Relaxed structures: I-42d CdSiAs2(110) on Fd-3m Ge(110)

1 cell of CdSiAs2(110) on 2 of Ge(110), with [1-1-1] along [1-1-2]; the film is strained by +3.6% and −4.1% in the plane and −0.5% along its normal. The learned potential PET-MAD placed the film on the substrate, for up to three pairs of terminations. DFT then relaxed up to 6 Å on each side of the interface, with the rest of the substrate held and the rest of the film rigid, and the same atoms of each slab alone.

The strained slab of I-42d CdSiAs2(110) alone (22 As, 11 Cd and 11 Si atoms), relaxed in r2SCAN+rVV10:
44
Lattice="4.0008 5.658 0 -4.0008 5.658 0 0 0 35.84" pbc="T T F"
As -0.117 7.376 6.996
As 0.254 1.891 7.578
Cd 1.994 6.225 7.959
Si -1.795 6.338 8.052
As -1.938 4.451 9.424
Cd -0.057 8.514 9.457
Si -0.024 3.068 9.598
As 1.879 4.434 9.838
As -0.156 1.663 11.515
Cd -2.035 5.817 11.706
Si 2.014 5.857 11.715
As 0.139 7.282 11.83
As 2.145 4.452 13.599
Cd -0.003 2.987 13.759
Si -0.008 8.669 13.767
As -2.156 4.442 13.937
As -0.154 7.269 15.67
Si -2.006 5.837 15.841
Cd 1.999 5.817 15.848
As 0.145 1.622 16.009
As -1.856 4.452 17.751
Si -0.008 3.011 17.92
Cd -0.003 8.645 17.912
As 1.844 4.442 18.089
As -0.154 1.611 19.822
Cd -2.002 5.817 20
Si 1.995 5.837 19.993
As 0.145 7.28 20.162
As 2.145 4.452 21.904
Cd -0.003 2.987 22.064
Si -0.008 8.669 22.072
As -2.156 4.442 22.242
As -0.142 7.274 24.001
Cd 2.035 5.828 24.13
Si -2.019 5.855 24.121
As 0.158 1.67 24.319
As -1.888 4.418 25.983
Si 0.028 3.075 26.255
As 1.929 4.482 26.411
Cd 0.026 8.526 26.357
Si 1.812 6.343 27.829
Cd -1.993 6.205 27.852
As -0.233 1.889 28.284
As 0.1 7.377 28.816
